Relaxed crystal structures

Pt3S2 (R-3m), relaxed in r2SCAN+rVV10:
{"group": "R-3m", "cell": {"a": 7.233, "c": 5.665}, "sites": [["Pt", "9d", 0.5, 0, 0.5], ["S", "6c", 0, 0, 0.3056]]}

Pt3S2 (R32), relaxed in r2SCAN+rVV10:
{"group": "R32", "cell": {"a": 6.12, "c": 7.802}, "sites": [["Pt", "9e", 0.2563, 0, 0.5], ["S", "6c", 0, 0, 0.2411]]}

Pt3S2 (Pmmm), relaxed in r2SCAN+rVV10:
{"group": "Pmmm", "cell": {"a": 3.432, "b": 3.431, "c": 120.194}, "sites": [["Pt", "1a", 0, 0, 0], ["Pt", "2t", 0.5, 0.5, 0.0257], ["Pt", "2q", 0, 0, 0.0514], ["Pt", "2t", 0.5, 0.5, 0.0771], ["Pt", "2q", 0, 0, 0.1028], ["Pt", "2t", 0.5, 0.5, 0.1285], ["Pt", "2q", 0, 0, 0.1542], ["Pt", "2t", 0.5, 0.5, 0.1799], ["Pt", "2q", 0, 0, 0.2056], ["Pt", "2t", 0.5, 0.5, 0.2313], ["Pt", "2q", 0, 0, 0.257], ["Pt", "2t", 0.5, 0.5, 0.2827], ["Pt", "2q", 0, 0, 0.3084], ["Pt", "2t", 0.5, 0.5, 0.3341], ["Pt", "2q", 0, 0, 0.3598], ["Pt", "2t", 0.5, 0.5, 0.3855], ["Pt", "2q", 0, 0, 0.411], ["Pt", "2t", 0.5, 0.5, 0.4223], ["Pt", "2q", 0, 0, 0.4333], ["Pt", "2t", 0.5, 0.5, 0.4446], ["Pt", "2q", 0, 0, 0.4556], ["Pt", "2t", 0.5, 0.5, 0.4667], ["Pt", "2q", 0, 0, 0.4779], ["Pt", "2t", 0.5, 0.5, 0.4888], ["Pt", "1c", 0, 0, 0.5], ["S", "2s", 0.5, 0, 0.0128], ["S", "2s", 0.5, 0, 0.0386], ["S", "2s", 0.5, 0, 0.0642], ["S", "2s", 0.5, 0, 0.09], ["S", "2s", 0.5, 0, 0.1156], ["S", "2s", 0.5, 0, 0.1414], ["S", "2s", 0.5, 0, 0.167], ["S", "2s", 0.5, 0, 0.1928], ["S", "2s", 0.5, 0, 0.2184], ["S", "2s", 0.5, 0, 0.2441], ["S", "2s", 0.5, 0, 0.2698], ["S", "2s", 0.5, 0, 0.2955], ["S", "2s", 0.5, 0, 0.3212], ["S", "2s", 0.5, 0, 0.3469], ["S", "2s", 0.5, 0, 0.3726], ["S", "2s", 0.5, 0, 0.3984]]}

Pt3S2 (I213), relaxed in r2SCAN+rVV10:
{"group": "I2_13", "cell": {"a": 7.753}, "sites": [["Pt", "12b", 0.2321, 0, 0.25], ["S", "8a", 0.2866, 0.2866, 0.2866]]}

Pt3S2 (P-3m1), relaxed in r2SCAN+rVV10:
{"group": "P-3m1", "cell": {"a": 3.52, "c": 8.518}, "sites": [["Pt", "1a", 0, 0, 0], ["Pt", "2d", "1/3", "2/3", 0.2011], ["S", "2d", "1/3", "2/3", 0.6705]]}

Pt3S2 (Pnnm), relaxed in r2SCAN+rVV10:
{"group": "Pnnm", "cell": {"a": 4.529, "b": 10.062, "c": 3.647}, "sites": [["Pt", "2a", 0, 0, 0], ["Pt", "4g", 0.1369, 0.3856, 0], ["S", "4g", 0.3388, 0.1654, 0]]}

Pt3S2 (Pnnm), relaxed in PBEsol:
{"group": "Pnnm", "cell": {"a": 4.523, "b": 10.018, "c": 3.628}, "sites": [["Pt", "2a", 0, 0, 0], ["Pt", "4g", 0.1373, 0.385, 0], ["S", "4g", 0.3384, 0.1656, 0]]}
